Relaxed surfaces of SrPdIn2 (Cmcm)

Miller indices refer to the conventional cell with roughly a = 4.6 Å, b = 10.9 Å, c = 8.0 Å. A slab's termination, or an adsorbate's site, needn't be the most stable one. Unless it was free, the lattice is the bulk crystal's, which may come from another functional.

A (010) slab (8 In, 4 Pd and 4 Sr atoms), relaxed in RPBE:
16
Lattice="4.6126 0 0 0 8.1439 0 0 0 25.3234" pbc="T T F"
Sr 0 6.108 7.891
In 2.306 0.473 8.773
In 2.306 3.599 8.773
Pd 0 2.036 9.507
Pd 2.306 6.108 10.207
In 0 4.487 11.004
In 0 7.729 11.004
Sr 2.306 2.036 12.008
Sr 2.306 6.108 13.316
In 0 0.415 14.32
In 0 3.657 14.32
Pd 2.306 2.036 15.117
Pd 0 6.108 15.817
In 2.306 4.545 16.55
In 2.306 7.671 16.55
Sr 0 2.036 17.433

A (010) slab with CO added as an adsorbate (1 C, 16 In, 1 O, 8 Pd and 8 Sr atoms), relaxed in RPBE with the first 18 atoms held:
34
Lattice="-9.2251 0 0 -4.6126 -8.1439 0 0 0 25.3234" pbc="T T F"
Sr -9.225 -2.036 6.641
Sr -4.613 -2.036 6.641
In -11.531 -7.671 7.523
In -6.919 -7.671 7.523
In -11.531 -4.545 7.523
In -6.919 -4.545 7.523
Pd -9.225 -6.108 8.257
Pd -4.613 -6.108 8.257
Pd -6.919 -2.036 8.957
Pd -2.306 -2.036 8.957
In -9.225 -3.657 9.754
In -4.613 -3.657 9.754
In -9.225 -0.415 9.754
In -4.613 -0.415 9.754
Sr -11.531 -6.108 10.758
Sr -6.919 -6.108 10.758
Sr -6.919 -2.036 12.066
Sr -2.306 -2.036 12.066
In -9.218 -7.721 13.075
In -4.616 -7.711 13.086
In -9.218 -4.495 13.075
In -4.616 -4.504 13.086
Pd -11.521 -6.108 13.899
Pd -6.926 -6.108 13.851
Pd -9.217 -2.04 14.575
Pd -4.604 -2.032 14.575
In -6.898 -3.62 15.329
In -2.309 -3.593 15.3
In -6.922 -0.479 15.3
In -2.285 -0.452 15.329
Sr -9.212 -6.108 16.245
Sr -4.66 -6.108 16.3
C -6.749 -6.108 18.011
O -7.75 -6.108 18.641

A (010) slab with CO added as an adsorbate (1 C, 16 In, 1 O, 8 Pd and 8 Sr atoms), relaxed in RPBE with the first 18 atoms held:
34
Lattice="-9.2251 0 0 -4.6126 -8.1439 0 0 0 25.3234" pbc="T T F"
Sr -9.225 -2.036 6.641
Sr -4.613 -2.036 6.641
In -11.531 -7.671 7.523
In -6.919 -7.671 7.523
In -11.531 -4.545 7.523
In -6.919 -4.545 7.523
Pd -9.225 -6.108 8.257
Pd -4.613 -6.108 8.257
Pd -6.919 -2.036 8.957
Pd -2.306 -2.036 8.957
In -9.225 -3.657 9.754
In -4.613 -3.657 9.754
In -9.225 -0.415 9.754
In -4.613 -0.415 9.754
Sr -11.531 -6.108 10.758
Sr -6.919 -6.108 10.758
Sr -6.919 -2.036 12.066
Sr -2.306 -2.036 12.066
In -4.613 -7.674 13.016
In -9.225 -4.54 13.016
In -9.225 -7.806 13.119
In -4.613 -4.408 13.12
Pd -11.531 -6.108 13.851
Pd -6.919 -6.108 13.851
Pd -9.225 -2.036 14.506
Pd -4.613 -2.035 15.065
In -7.082 -3.644 15.307
In -2.143 -3.644 15.307
In -7.083 -0.428 15.309
In -2.142 -0.428 15.309
Sr -9.225 -6.276 16.205
Sr -4.613 -5.94 16.206
C -4.613 -2.047 16.997
O -4.613 -2.055 18.167
